Relaxed structures from a DFT study of an ordered monolayer of the carboxylic acid C12H22O2 (R-COOH → RCOO* + H*, R = undec-10-enyl, H* on a surface anion) on bare α-Al2O3(0001)

They can include metastable forms, forms that only their symmetry keeps from distorting, and reference structures, such as a clean host or a free molecule. Many lattices were held, and may come from another functional. Learned potentials proposed many of the starting structures, and made any amorphous part.

A free molecule (12 C, 22 H and 2 O atoms), relaxed in rev-vdW-DF2:
36
pbc="F F F"
O -0.311 -0.124 -7.672
C 0.468 -0.146 -6.546
O 1.682 -0.219 -6.599
C -0.369 -0.073 -5.295
C 0.455 -0.061 -4.013
C -0.418 0.008 -2.761
C 0.393 0.022 -1.466
C -0.471 0.093 -0.207
C 0.343 0.1 1.087
C -0.518 0.168 2.348
C 0.3 0.163 3.638
C -0.569 0.226 4.903
C 0.243 0.272 6.161
C 0.208 -0.641 7.134
H 0.303 -0.178 -8.436
H -1.069 -0.928 -5.313
H -1.009 0.824 -5.37
H 1.09 -0.963 -3.98
H 1.15 0.796 -4.035
H -1.113 -0.853 -2.747
H -1.054 0.913 -2.803
H 1.089 0.882 -1.481
H 1.028 -0.883 -1.423
H -1.102 1.001 -0.247
H -1.171 -0.764 -0.194
H 1.042 0.957 1.074
H 0.974 -0.808 1.125
H -1.221 -0.686 2.358
H -1.145 1.08 2.315
H 0.928 -0.746 3.678
H 1 1.02 3.634
H -1.25 -0.642 4.931
H -1.207 1.129 4.844
H 0.926 1.126 6.258
H -0.456 -1.508 7.077
H 0.836 -0.558 8.023

A free molecule (12 C, 22 H and 2 O atoms), relaxed in rev-vdW-DF2:
36
pbc="F F F"
O 0.26 -0.003 -7.625
C -0.501 -0.002 -6.486
O -1.718 0 -6.519
C 0.36 -0.002 -5.248
C -0.443 -0.005 -3.951
C 0.452 -0.004 -2.713
C -0.337 -0.006 -1.403
C 0.551 -0.002 -0.159
C -0.236 -0.001 1.151
C 0.654 0 2.393
C -0.131 0.004 3.705
C 0.775 0.005 4.933
C 0.087 0.008 6.268
C -1.231 0.007 6.483
H -0.368 -0.002 -8.379
H 1.027 0.877 -5.305
H 1.031 -0.878 -5.307
H -1.109 0.874 -3.934
H -1.107 -0.886 -3.936
H 1.119 -0.887 -2.738
H 1.117 0.881 -2.737
H -1.005 0.875 -1.379
H -0.999 -0.892 -1.378
H 1.214 0.883 -0.187
H 1.218 -0.885 -0.184
H -0.901 -0.885 1.179
H -0.901 0.882 1.177
H 1.321 0.883 2.363
H 1.318 -0.885 2.367
H -0.791 0.891 3.733
H -0.796 -0.879 3.736
H 1.45 -0.873 4.891
H 1.454 0.879 4.888
H 0.759 0.012 7.135
H -1.955 0.003 5.666
H -1.636 0.01 7.496

A free molecule (12 C, 22 H and 2 O atoms), relaxed in rev-vdW-DF2:
36
pbc="F F F"
O 0.928 0.8 -6.954
C 0.2 -0.291 -6.558
O 0.258 -1.357 -7.145
C -0.603 -0.006 -5.318
C 0.261 -0.169 -4.053
C -0.539 0.071 -2.773
C 0.3 -0.083 -1.505
C -0.495 0.156 -0.221
C 0.343 0.006 1.05
C -0.453 0.246 2.332
C 0.381 0.082 3.602
C -0.426 0.321 4.887
C 0.405 0.187 6.127
C 0.209 -0.717 7.089
H 1.451 0.517 -7.735
H -1.001 1.02 -5.364
H -1.444 -0.716 -5.295
H 1.109 0.535 -4.099
H 0.69 -1.187 -4.038
H -1.392 -0.633 -2.737
H -0.978 1.086 -2.8
H 0.74 -1.098 -1.479
H 1.153 0.619 -1.544
H -0.938 1.169 -0.25
H -1.347 -0.549 -0.181
H 1.195 0.712 1.011
H 0.786 -1.008 1.079
H -1.311 -0.453 2.366
H -0.887 1.263 2.309
H 1.238 0.781 3.574
H 0.815 -0.935 3.634
H -1.274 -0.385 4.93
H -0.861 1.338 4.843
H 1.247 0.886 6.217
H -0.616 -1.433 7.034
H 0.858 -0.776 7.965

A free molecule (12 C, 22 H and 2 O atoms), relaxed in rev-vdW-DF2:
36
pbc="F F F"
O -0.932 -1.01 -6.886
C -0.407 0.191 -6.489
O -0.682 1.238 -7.049
C 0.478 0.043 -5.28
C -0.35 0.094 -3.983
C 0.527 -0.002 -2.736
C -0.272 0.053 -1.434
C 0.604 -0.032 -0.183
C -0.19 0.028 1.121
C 0.685 -0.049 2.371
C -0.115 0.012 3.672
C 0.766 -0.065 4.916
C 0.053 -0.015 6.236
C -1.265 0.093 6.423
H -1.526 -0.816 -7.644
H 1.203 0.87 -5.295
H 1.024 -0.912 -5.334
H -1.084 -0.73 -3.988
H -0.926 1.036 -3.962
H 1.111 -0.941 -2.769
H 1.267 0.821 -2.746
H -0.86 0.989 -1.405
H -1.008 -0.772 -1.421
H 1.343 0.791 -0.199
H 1.191 -0.97 -0.211
H -0.781 0.963 1.146
H -0.926 -0.799 1.139
H 1.42 0.778 2.353
H 1.277 -0.983 2.347
H -0.848 -0.816 3.688
H -0.704 0.947 3.695
H 1.372 -0.993 4.881
H 1.512 0.754 4.89
H 0.702 -0.075 7.118
H -1.968 0.158 5.59
H -1.692 0.122 7.426

A slab (8 Al, 12 C, 22 H and 14 O atoms), relaxed in rev-vdW-DF2 with the first 5 atoms held:
56
Lattice="4.4914 -1.5559 0 -0.8983 4.6676 0 0 0 42" pbc="T T F"
Al 0.001 0 1
O 2.917 -0.966 1.137
O 1.299 1.069 1.137
O 3.871 1.453 1.137
Al 0.899 2.593 2.002
Al 2.695 0.518 2.3
O -0.217 1.625 3.302
O 2.299 2.109 3.306
O 0.612 4.043 3.29
Al 0.006 0.002 4.183
Al 0.897 2.588 4.636
O 3.074 -1.052 5.49
O 1.106 0.937 5.505
O -0.607 3.241 5.521
Al 2.705 0.547 6.445
Al 3.518 3.114 6.783
O 4.045 -0.029 7.639
O 2.375 1.988 7.601
O 1.462 -0.454 7.828
Al 0.847 2.479 8.277
H 1.69 0.058 8.715
O 2.119 0.513 10.129
O 0.968 2.445 10.063
C 1.781 1.6 10.642
H 3.095 2.802 11.749
C 2.33 2.033 11.978
H 3.739 0.429 12.216
H 1.532 2.563 12.525
C 2.934 0.904 12.801
H 2.169 0.12 12.953
H -0.251 3.701 14.003
C 3.462 1.372 14.155
H 0.36 1.295 14.449
H 2.65 1.872 14.718
C 4.034 0.239 15.004
H 3.254 -0.534 15.148
H 0.84 3.02 16.228
C 0.056 2.251 16.368
H 1.434 0.613 16.682
H 3.729 1.199 16.917
C 0.61 1.116 17.224
H 4.315 -1.209 17.356
H 1.916 2.312 18.472
C 1.104 1.569 18.597
H 2.434 -0.101 18.971
H 0.289 2.101 19.123
C 1.597 0.421 19.473
H -0.108 4.339 19.576
H 2.877 1.59 20.766
C 2.037 0.875 20.873
H 3.347 -0.826 21.399
H 1.214 1.428 21.359
C 2.465 -0.268 21.741
C 0.942 4.006 22.854
H 0.957 -0.132 23.226
H 1.285 3.146 23.433

A slab (8 Al, 12 C, 22 H and 14 O atoms), relaxed in rev-vdW-DF2 with the first 5 atoms held:
56
Lattice="4.4914 -1.5559 0 -0.8983 4.6676 0 0 0 42" pbc="T T F"
Al 0.001 0 1
O 2.917 -0.966 1.137
O 1.299 1.069 1.137
O 3.871 1.453 1.137
Al 0.899 2.593 2.002
Al 2.697 0.518 2.301
O -0.213 1.621 3.292
O 2.297 2.11 3.302
O 0.617 4.047 3.302
Al 4.489 -1.553 4.182
Al 0.907 2.594 4.637
O 3.12 -1.067 5.502
O 1.102 0.959 5.52
O 3.871 1.641 5.496
Al 2.671 0.519 6.457
Al -0.857 4.605 6.775
O 1.575 -0.47 7.662
O 4.138 -0.023 7.722
O 2.49 1.993 7.653
Al 1.011 2.611 8.304
H 3.634 -0.139 8.627
O 0.903 2.205 10.05
O 3.374 -0.328 10.14
C -0.004 1.493 10.652
H 1.434 0.642 11.922
C 0.397 1.009 12.022
H 3.077 2.17 11.999
H 0.459 1.902 12.672
C 3.102 3.06 12.652
H 2.061 3.426 12.7
C 3.609 2.701 14.05
H 0.175 3.934 13.979
H 2.808 0.693 14.174
H 0.03 0.503 14.675
C 2.814 1.622 14.776
H 1.756 1.935 14.86
H -0.065 2.573 16.084
C 3.367 1.327 16.17
H 2.584 -0.681 16.358
H 3.378 2.263 16.761
C 2.593 0.261 16.938
H 1.534 0.573 17.025
H 4.211 -0.336 18.248
C 3.16 0.002 18.333
H 1.447 2.68 18.608
H 3.197 0.955 18.894
C 1.468 3.648 19.142
H 0.415 3.98 19.215
H 3.065 3.063 20.477
C 2.03 3.451 20.558
H 1.152 1.476 21.026
H 2.998 -0.237 21.064
C 1.216 2.51 21.389
C 0.557 2.851 22.501
H 0.593 3.873 22.892
H -0.039 2.128 23.063

A slab (8 Al, 12 C, 22 H and 14 O atoms), relaxed in rev-vdW-DF2 with the first 5 atoms held:
56
Lattice="4.4914 -1.5559 0 -0.8983 4.6676 0 0 0 42" pbc="T T F"
Al 0.001 0 1
O 2.917 -0.966 1.137
O 1.299 1.069 1.137
O 3.871 1.453 1.137
Al 0.899 2.593 2.002
Al 2.697 0.518 2.3
O -0.213 1.619 3.289
O 2.296 2.111 3.303
O 0.618 4.048 3.305
Al 4.489 -1.553 4.183
Al 0.905 2.595 4.636
O 3.126 -1.066 5.507
O 1.091 0.964 5.522
O 3.869 1.633 5.491
Al 2.665 0.513 6.449
Al -0.861 4.6 6.781
O 1.579 -0.49 7.614
O 2.492 1.965 7.631
O 4.147 -0.06 7.824
Al 1.02 2.604 8.277
H 3.613 -0.152 8.715
O 1.108 2.57 10.06
O 3.142 -0.161 10.217
C 1.701 3.51 10.741
H -0.436 2.933 12.238
C 1.689 3.296 12.233
H 2.015 2.256 12.4
H 3.319 -0.698 12.704
H 0.918 -0.119 12.818
C 0.3 3.479 12.855
H 0.55 1.896 14.296
C 0.275 2.969 14.296
H 2.633 1.085 14.433
H 1.065 3.477 14.882
C 3.434 1.577 15.017
H 3.164 2.65 15.059
H 3.721 -0.075 16.38
C 3.459 0.999 16.432
H 1.328 0.679 16.632
H -0.217 3.034 17.007
C 2.15 1.157 17.198
H 1.89 2.232 17.258
H 2.446 -0.511 18.546
C 2.214 0.571 18.607
H 0.084 0.296 18.897
H 3.061 1.028 19.154
C 0.938 0.766 19.42
H 0.703 1.846 19.477
C 1.052 0.201 20.844
H 0.329 3.776 20.777
H 1.939 0.633 21.34
H 2.497 3.1 21.32
C 4.325 -1.103 21.676
C -0.197 1.209 22.776
H 0.707 1.692 23.16
H 3.371 -0.181 23.336

A slab (24 Al, 24 C, 44 H and 40 O atoms), relaxed in rev-vdW-DF2 with the first 15 atoms held:
132
Lattice="2.6948 7.7793 0 -5.3896 6.2234 0 0 0 42" pbc="T T F"
Al -0.897 4.668 1
Al -5.389 6.224 1
Al -1.796 9.335 1
O -0.621 3.009 1.137
O -2.472 5.258 1.137
O 0.401 5.737 1.137
O -4.091 7.293 1.137
O -1.519 7.677 1.137
O 1.121 8.369 1.137
O -3.37 9.925 1.137
O -0.498 10.404 1.137
O -2.417 12.344 1.137
Al 0.899 2.594 2.002
Al -3.592 4.149 2.002
Al 0.001 7.261 2.002
Al -2.691 6.74 2.301
Al 0.896 9.854 2.302
Al -3.59 11.412 2.302
O -0.204 1.61 3.301
O -2.175 3.664 3.321
O 0.603 4.038 3.302
O -3.877 5.617 3.323
O -1.117 6.298 3.279
O 1.398 6.777 3.289
O -3.093 8.342 3.301
O -0.274 8.718 3.295
O -2.016 10.948 3.308
Al -0.899 4.714 4.206
Al 2.667 7.761 4.203
Al -1.777 9.323 4.207
Al -4.487 8.811 4.533
Al -3.575 4.153 4.658
Al 0.004 7.269 4.657
O -2.253 5.138 5.503
O 0.217 5.619 5.465
O -1.52 7.884 5.483
O 1.334 8.27 5.502
O -0.707 10.294 5.516
O -2.413 12.556 5.493
O -0.526 3.12 5.617
O -4.272 7.289 5.646
O -3.24 9.794 5.564
Al 1.754 5.235 6.498
Al 0.844 9.832 6.526
Al -2.627 6.712 6.61
Al -1.734 9.285 6.822
Al -2.666 13.912 6.827
Al -0.889 4.677 6.861
Al -4.443 8.812 7.175
O -2.023 3.534 7.648
O 0.673 4.232 7.634
O -3.831 5.736 7.667
O -1.242 6.199 7.706
O 1.549 6.665 7.657
O -2.893 8.232 7.672
O -0.227 8.862 7.66
O -2.148 10.88 7.725
O -0.351 1.497 7.758
Al -3.473 4.178 8.338
Al 0.018 7.244 8.296
H -2.648 10.696 8.664
H -0.576 1.345 8.767
O 0.15 7.324 10.072
O -2.838 10.531 10.078
O -0.886 11.659 10.113
O -0.726 0.879 10.246
C 1.157 7.835 10.728
C -1.79 10.887 10.669
H -1.862 8.313 11.648
H 0.851 5.282 11.713
H -0.557 6.231 12.148
H -3.313 9.208 12.063
C -1.524 10.401 12.074
C 1.283 7.348 12.162
H -0.432 10.328 12.216
C -2.254 9.081 12.341
C 0.498 6.058 12.416
H 2.361 7.24 12.38
H 0.927 8.165 12.82
H -1.871 11.191 12.77
H 0.14 3.476 13.28
H -2.589 6.513 13.255
H -1.294 4.435 13.645
H -4.022 7.476 13.611
C 0.563 5.52 13.844
C -2.171 8.57 13.777
C -2.983 7.284 13.946
C -0.258 4.234 13.982
H 1.613 5.323 14.139
H -1.117 8.389 14.069
H -2.554 9.343 14.473
H 0.182 6.28 14.554
H -0.668 1.605 14.813
H -3.397 4.678 14.807
H -2.134 2.545 15.122
H -4.854 5.628 15.127
C -0.293 3.655 15.395
C -3.007 6.73 15.368
C -1.106 2.362 15.493
C -3.823 5.442 15.487
H 0.739 3.463 15.749
H -1.973 6.542 15.717
H -0.717 4.406 16.091
H -3.424 7.493 16.055
H 1.22 7.504 16.358
H -1.496 10.591 16.358
H -0.278 8.4 16.627
H -2.989 11.493 16.639
C -1.167 1.793 16.91
C -3.873 4.88 16.907
C 0.75 8.261 17.013
C -1.959 11.35 17.017
H -0.137 1.637 17.282
H -2.841 4.724 17.272
H -1.618 2.546 17.586
H -4.318 5.636 17.585
H 0.458 5.579 17.924
H -2.279 8.673 17.927
C 0.686 7.715 18.448
C 0.021 6.375 18.541
C -2.015 10.805 18.452
C -2.696 9.474 18.553
H 1.724 7.631 18.829
H -0.974 10.708 18.823
H 0.17 8.437 19.107
H -2.515 11.533 19.116
H -1.469 5.086 19.328
C -1.038 6.09 19.304
C -3.748 9.202 19.331
H -4.193 8.205 19.362
H -1.513 6.849 19.932
H 1.189 3.745 19.968

A slab (24 Al, 24 C, 44 H and 40 O atoms), relaxed in rev-vdW-DF2 with the first 15 atoms held:
132
Lattice="2.6948 7.7793 0 -5.3896 6.2234 0 0 0 42" pbc="T T F"
Al -0.897 4.668 1
Al -5.389 6.224 1
Al -1.796 9.335 1
O -0.621 3.009 1.137
O -2.472 5.258 1.137
O 0.401 5.737 1.137
O -4.091 7.293 1.137
O -1.519 7.677 1.137
O 1.121 8.369 1.137
O -3.37 9.925 1.137
O -0.498 10.404 1.137
O -2.417 12.344 1.137
Al 0.899 2.594 2.002
Al -3.592 4.149 2.002
Al 0.001 7.261 2.002
Al -1.793 2.077 2.304
Al 1.792 5.186 2.3
Al -2.692 6.739 2.297
O -0.207 1.615 3.326
O -2.192 3.671 3.297
O 0.604 4.039 3.294
O -3.878 5.606 3.313
O -1.112 6.285 3.285
O 1.411 6.788 3.317
O -3.101 8.319 3.291
O -0.27 8.714 3.284
O -2.023 10.967 3.284
Al -1.81 9.338 4.141
Al -0.898 4.674 4.196
Al -5.377 6.221 4.227
Al 0.045 7.26 4.625
Al -0.92 11.927 4.631
Al 0.879 2.589 4.653
O -1.493 7.896 5.419
O -0.704 10.286 5.44
O -0.647 3.187 5.542
O -2.312 5.135 5.503
O 0.2 5.623 5.483
O -3.204 9.801 5.456
O -4.268 7.157 5.607
O 1.345 8.302 5.551
O -2.403 12.577 5.552
Al -2.581 6.768 6.335
Al 0.799 9.874 6.425
Al 1.751 5.199 6.495
Al -1.802 9.295 6.708
Al -0.952 4.618 6.841
Al -5.367 6.201 6.88
O -1.353 6.188 7.624
O -2.899 8.129 7.591
O -0.261 8.881 7.609
O -2.26 10.794 7.55
O -2.083 3.488 7.699
O 0.585 4.251 7.658
O 1.52 6.704 7.668
O -3.931 5.555 8.047
O -0.119 1.526 8.083
Al -0.064 7.233 8.201
Al -4.167 9.038 8.326
Al -0.971 11.556 8.374
H -3.346 6.196 8.509
H -0.605 1.229 8.915
O -3.289 9.589 9.871
O -0.116 7.157 10.006
O -1.422 10.918 10.056
O 1.755 8.324 10.496
C -2.272 10.049 10.49
C 0.881 7.48 10.787
H 0.435 4.754 11.438
H -2.429 7.473 11.504
H -0.968 5.707 11.899
H -3.865 8.392 11.949
C -2.049 9.55 11.899
C 0.907 6.756 12.126
H -0.959 9.458 12.05
C 0.069 5.475 12.193
C -2.798 8.255 12.193
H 1.968 6.566 12.371
H -2.376 10.362 12.58
H 0.555 7.479 12.888
H -0.401 2.799 12.962
H -3.127 5.709 13.149
H -1.813 3.789 13.336
H -4.549 6.692 13.5
C 0.072 4.828 13.581
C -2.686 7.765 13.633
C -0.782 3.559 13.672
C -3.511 6.493 13.831
H 1.111 4.587 13.884
H -1.629 7.575 13.9
H -0.294 5.562 14.326
H -3.044 8.552 14.327
H 1.492 8.694 14.535
H -1.232 11.684 14.705
H 0.023 9.638 14.827
H -2.685 12.642 15.018
C -0.827 2.972 15.085
C 1.051 9.461 15.201
C -3.53 5.956 15.258
H 0.205 2.775 15.436
C -1.656 12.452 15.382
H -2.496 5.767 15.606
H -1.243 3.728 15.78
H -3.944 6.726 15.939
H 0.676 6.837 16.1
H -2.028 9.824 16.257
H -0.819 7.736 16.386
H -3.523 10.733 16.505
C 0.992 8.913 16.628
C 0.216 7.601 16.756
C -1.715 11.894 16.802
C -2.501 10.588 16.905
H -0.672 0.985 17
H -3.381 3.955 17.175
H 0.542 9.674 17.295
H -2.163 12.651 17.475
H -0.091 4.933 17.677
H -2.833 7.911 17.836
C 0.176 7.067 18.196
C -0.495 5.731 18.315
C -2.589 10.051 18.341
C -3.277 8.722 18.43
H 1.221 6.978 18.557
H -1.557 9.955 18.735
H -0.321 7.796 18.86
H -3.105 10.784 18.987
C -1.52 5.45 19.125
H -1.955 4.448 19.168
H -4.814 7.47 19.188
C -4.364 8.466 19.162
H 0.549 3.019 19.768
H -1.96 6.21 19.777

A slab (24 Al, 24 C, 44 H and 40 O atoms), relaxed in rev-vdW-DF2 with the first 15 atoms held:
132
Lattice="1.7966 12.4468 0 -4.4914 1.5559 0 0 0 42" pbc="T T F"
Al -4.49 1.556 1
Al -0.897 4.668 1
Al -1.796 9.335 1
O -1.574 0.59 1.137
O -3.192 2.625 1.137
O -0.621 3.009 1.137
O -2.472 5.258 1.137
O 0.401 5.737 1.137
O -1.519 7.677 1.137
O 1.121 8.369 1.137
O -0.498 10.404 1.137
O -2.417 12.344 1.137
Al -3.592 4.149 2.002
Al 0.001 7.261 2.002
Al -0.897 11.929 2.002
Al -1.8 2.069 2.311
Al -2.697 6.729 2.299
Al 0.908 9.871 2.299
O -0.217 1.632 3.293
O -2.207 3.678 3.285
O -3.877 5.637 3.317
O -1.093 6.284 3.305
O -3.047 8.328 3.34
O -0.277 8.692 3.306
O -2.028 10.937 3.3
O 0.49 11.441 3.296
O -1.192 13.375 3.283
Al 0.001 0.009 4.213
Al -0.936 4.631 4.202
Al -1.755 9.37 4.209
Al 0.02 7.242 4.515
Al -3.602 4.132 4.674
Al -0.884 11.954 4.659
O -1.388 0.502 5.491
O -3.375 2.505 5.5
O -0.633 3.243 5.482
O -2.267 5.169 5.501
O -0.699 10.255 5.496
O -2.428 12.55 5.463
O 0.227 5.745 5.632
O -3.245 9.761 5.586
O -1.361 7.795 5.674
Al 0.957 9.952 6.516
Al -1.839 2.033 6.59
Al -2.719 6.669 6.583
Al -0.016 0.028 6.839
Al -0.92 4.529 6.832
Al -1.786 9.384 6.876
Al 0.042 7.209 7.095
O -3.86 5.728 7.644
O 0.605 11.353 7.616
O -3.008 1.096 7.69
O -0.407 1.548 7.689
O -2.092 3.542 7.684
O -1.254 6.148 7.742
O -2.902 8.207 7.654
O -0.233 8.873 7.722
O -2.173 10.912 7.661
Al -3.624 4.111 8.304
Al -0.9 11.948 8.292
H -1.552 6.05 8.783
H -0.09 9.204 8.75
O -3.575 4.408 10.081
O -1.931 5.973 10.13
O 0.108 9.6 10.06
O -0.669 11.735 10.072
C -2.919 5.381 10.642
C -0.029 10.727 10.598
H 0.318 5.085 11.728
H 1.421 11.733 11.715
H -2.665 10.764 11.909
C 0.623 10.995 11.933
C -3.438 5.849 11.98
H -0.435 2.756 12.275
H -2.753 3.128 12.409
H -0.48 8.41 12.4
H -2.612 6.35 12.512
C 1.199 9.764 12.627
H -0.106 11.527 12.569
C 0.396 3.213 12.837
C 0.142 8.826 13.214
C -3.121 3.686 13.291
H -3.08 8.634 13.372
H -2.625 11.66 13.44
H -0.047 3.698 13.724
H -2.234 4.166 13.746
H -2.472 1.029 13.807
H -0.154 0.707 13.864
H -0.54 9.406 13.867
H -0.851 6.248 13.981
C 0.766 7.692 14.028
C -3.731 2.708 14.295
C -2.774 1.595 14.71
C -0.255 6.8 14.735
H -3.046 9.685 14.789
H -1.845 2.041 15.109
H -0.352 11.396 15.13
H -4.058 3.265 15.196
H -3.403 6.709 15.171
H -0.977 7.435 15.284
H -2.513 12.668 15.367
C 0.381 5.811 15.713
C -1.558 13.076 15.743
H -1.267 4.4 15.762
C -0.613 11.924 16.07
H -3.501 7.935 16.443
H 0.103 9.337 16.357
C -0.631 4.959 16.477
H 0.337 12.333 16.455
H -2.121 10.492 16.663
H -1.804 13.631 16.67
H -3.771 4.871 16.892
H -1.315 5.624 17.038
C -1.178 10.907 17.061
C -0.207 9.754 17.337
C 0.027 3.976 17.446
H -1.587 2.512 17.518
H -1.77 8.274 17.843
H 0.709 10.138 17.816
H -1.438 11.408 18.013
C -0.982 3.114 18.22
H 0.651 4.541 18.166
C -0.788 8.649 18.166
H 0.739 12.791 18.559
H -1.692 3.788 18.74
C -0.32 2.218 19.223
C -0.204 8.095 19.232
C -0.43 0.888 19.271
H 0.774 8.434 19.59
H -0.676 7.279 19.784
H -4.396 1.85 20.023
H 0.317 2.723 19.962

A slab (16 Al, 12 C, 22 H and 26 O atoms), relaxed in rev-vdW-DF2 with the first 10 atoms held:
76
Lattice="2.6948 7.7793 0 -4.4914 1.5559 0 0 0 42" pbc="T T F"
Al -4.49 1.556 1
Al -0.897 4.668 1
O -1.574 0.59 1.137
O -3.192 2.625 1.137
O -0.621 3.009 1.137
O -2.472 5.258 1.137
O 0.401 5.737 1.137
O -1.519 7.677 1.137
Al -3.592 4.149 2.002
Al 0.001 7.261 2.002
Al -1.797 2.07 2.304
Al -2.691 6.746 2.301
O -0.201 1.622 3.292
O -2.173 3.668 3.318
O 0.623 4.04 3.307
O -1.124 6.282 3.301
O 1.39 6.778 3.292
O -0.295 8.729 3.307
Al -0.881 4.672 4.213
Al 2.671 7.779 4.211
Al -3.577 4.138 4.571
Al -0.001 7.278 4.65
O -1.373 0.491 5.46
O 0.166 5.624 5.498
O -1.53 7.878 5.491
O -3.349 2.583 5.581
O -0.547 3.179 5.563
O -2.302 5.136 5.569
Al 1.743 5.25 6.449
Al -1.786 1.988 6.578
Al -0.843 4.657 6.854
Al -1.803 9.248 6.852
Al -3.571 4.076 7.368
O 1.453 6.65 7.58
O -2.949 1.055 7.654
O -0.386 1.462 7.692
O -1.97 3.545 7.69
O 0.716 4.214 7.656
O -1.199 6.201 7.84
H -1.887 6.127 8.544
Al 0.14 7.384 8.582
O -1.366 7.701 9.837
H -3.01 2.33 9.935
H -0.546 2.275 10.139
O 1.276 7.411 10.058
C -1.941 8.796 10.153
C -3.799 2.147 10.691
H -2.766 4.686 10.916
C -0.045 1.879 11.041
H -0.158 4.738 11.078
H -3.256 1.746 11.569
C 0.901 2.927 11.629
H -0.846 1.66 11.769
C 0.211 4.24 11.998
H -2.462 6.954 12.157
H 0.14 7.05 12.283
H -3.105 4.065 12.535
H -0.685 4.024 12.612
C 1.131 5.188 12.766
C 0.471 6.503 13.185
H 2.313 7.617 13.425
H -2.261 1.51 13.635
H 1.503 4.664 13.67
H -0.443 6.287 13.77
C 1.405 7.384 14.014
C -1.927 0.905 14.501
H -0.071 2.01 14.792
H 1.76 6.809 14.893
H -0.146 8.451 15.079
H -0.214 4.415 15.209
C -0.978 1.747 15.366
C -1.147 4.229 15.751
C -1.621 2.989 15.903
H -0.643 1.116 16.214
H -1.665 5.098 16.164
H -2.558 2.843 16.456

A slab (16 Al, 12 C, 22 H and 26 O atoms), relaxed in rev-vdW-DF2 with the first 10 atoms held:
76
Lattice="2.6948 7.7793 0 -4.4914 1.5559 0 0 0 42" pbc="T T F"
Al -4.49 1.556 1
Al -0.897 4.668 1
O -1.574 0.59 1.137
O -3.192 2.625 1.137
O -0.621 3.009 1.137
O -2.472 5.258 1.137
O 0.401 5.737 1.137
O -1.519 7.677 1.137
Al -3.592 4.149 2.002
Al 0.001 7.261 2.002
Al -1.796 2.073 2.302
Al -2.692 6.744 2.301
O -0.212 1.622 3.294
O -2.188 3.671 3.303
O 0.62 4.045 3.308
O -1.115 6.285 3.297
O 1.398 6.777 3.298
O -0.286 8.715 3.3
Al -0.004 0.001 4.194
Al -0.895 4.669 4.187
Al -3.586 4.141 4.62
Al 0.004 7.268 4.634
O -1.372 0.477 5.488
O -3.363 2.527 5.517
O -0.61 3.203 5.518
O -2.286 5.154 5.533
O 0.193 5.634 5.521
O -1.525 7.864 5.497
Al -1.793 2.033 6.514
Al 1.772 5.215 6.464
Al -0.872 4.637 6.779
Al -1.781 9.293 6.797
O -2.946 1.094 7.626
O -0.4 1.48 7.702
O -1.987 3.56 7.701
O 0.662 4.23 7.663
O 1.579 6.64 7.664
O -1.243 6.195 7.765
Al -3.59 4.109 7.867
Al 0.123 7.324 8.288
H -1.708 6.034 8.677
O -0.15 7.34 10.049
O -2.081 6.195 10.225
C -1.309 7.095 10.625
H -2.732 1.556 11.348
H 1.93 7.043 11.316
C -1.709 8.032 11.741
C -3.317 1.216 12.22
H -0.043 1.444 12.25
H -2.122 3.665 12.612
H -2.145 7.437 12.561
C -3.874 2.441 12.943
H 0.091 8.462 12.877
H 0.616 3.674 13.409
C -2.774 3.37 13.457
H -0.027 0.573 13.787
H -1.45 5.732 13.976
C -3.305 4.629 14.144
H -2.125 2.812 14.16
H 1.2 5.8 14.639
C -2.199 5.489 14.757
H 0.469 2.789 14.937
H -0.864 7.88 15.148
C 1.779 5.226 15.39
H -1.654 4.897 15.518
H 1.801 7.957 15.725
C -1.599 7.669 15.949
H 1.061 4.978 16.196
H -2.87 2.26 16.272
C 2.381 7.444 16.519
H -1.043 7.122 16.734
C -3.7 2.123 16.98
H 1.672 7.263 17.346
C -3.651 2.751 18.157
H -2.813 3.397 18.426
H 0.039 1.086 18.894

A slab (16 Al, 12 C, 22 H and 26 O atoms), relaxed in rev-vdW-DF2 with the first 10 atoms held:
76
Lattice="2.6948 7.7793 0 -4.4914 1.5559 0 0 0 42" pbc="T T F"
Al -4.49 1.556 1
Al -0.897 4.668 1
O -1.574 0.59 1.137
O -3.192 2.625 1.137
O -0.621 3.009 1.137
O -2.472 5.258 1.137
O 0.401 5.737 1.137
O -1.519 7.677 1.137
Al -3.592 4.149 2.002
Al 0.001 7.261 2.002
Al -1.794 2.07 2.301
Al 1.797 5.191 2.301
O -0.212 1.608 3.303
O -2.197 3.656 3.29
O 0.609 4.042 3.275
O -1.116 6.3 3.287
O 1.402 6.793 3.309
O -0.272 8.722 3.331
Al -0.902 4.677 4.153
Al 2.691 7.773 4.228
Al 0.901 2.601 4.614
Al 0.007 7.257 4.656
O -2.269 5.122 5.45
O -0.625 3.174 5.463
O 0.261 5.604 5.451
O -1.506 7.914 5.524
O -1.366 0.505 5.578
O -3.44 2.544 5.567
Al -1.881 2.094 6.347
Al -2.661 6.741 6.474
Al -0.822 4.609 6.706
Al -4.441 1.538 6.941
O -1.278 6.132 7.523
O -1.89 3.442 7.626
O 0.671 4.229 7.613
O -2.848 1.045 7.719
O 1.58 6.684 7.754
O -0.018 1.562 8.2
Al -0.052 7.125 8.231
Al -3.151 4.386 8.344
H -0.905 1.855 8.515
O -2.298 5.018 9.881
O -0.534 6.497 9.966
C -1.199 5.476 10.365
H -0.397 2.836 10.604
H -1.924 2.99 11.476
C -0.848 3.232 11.532
C -0.658 4.751 11.579
H 0.405 5.02 11.69
H -4.255 2.198 11.763
H -1.36 0.702 12.519
H -1.188 5.163 12.459
C -0.303 1.005 12.661
C -0.216 2.531 12.733
H 0.848 2.831 12.815
H -0.919 7.775 13.06
H 1.892 6.244 13.615
H -0.707 2.883 13.661
C -4.236 1.887 13.915
C -1.576 8.138 13.875
H -3.193 2.223 14.082
H -0.299 5.655 14.482
H -0.317 0.683 14.796
H -2.047 5.575 14.752
C -1.103 5.976 15.17
C -1.159 7.503 15.204
H -0.167 7.896 15.504
H 0.191 3.491 15.953
H -1.865 7.828 15.994
C -0.707 3.853 16.473
C -0.867 5.341 16.55
H -1.421 1.887 16.844
C -1.581 2.962 16.95
H 0.043 5.791 16.993
H -1.708 5.594 17.222
H -2.49 3.278 17.473
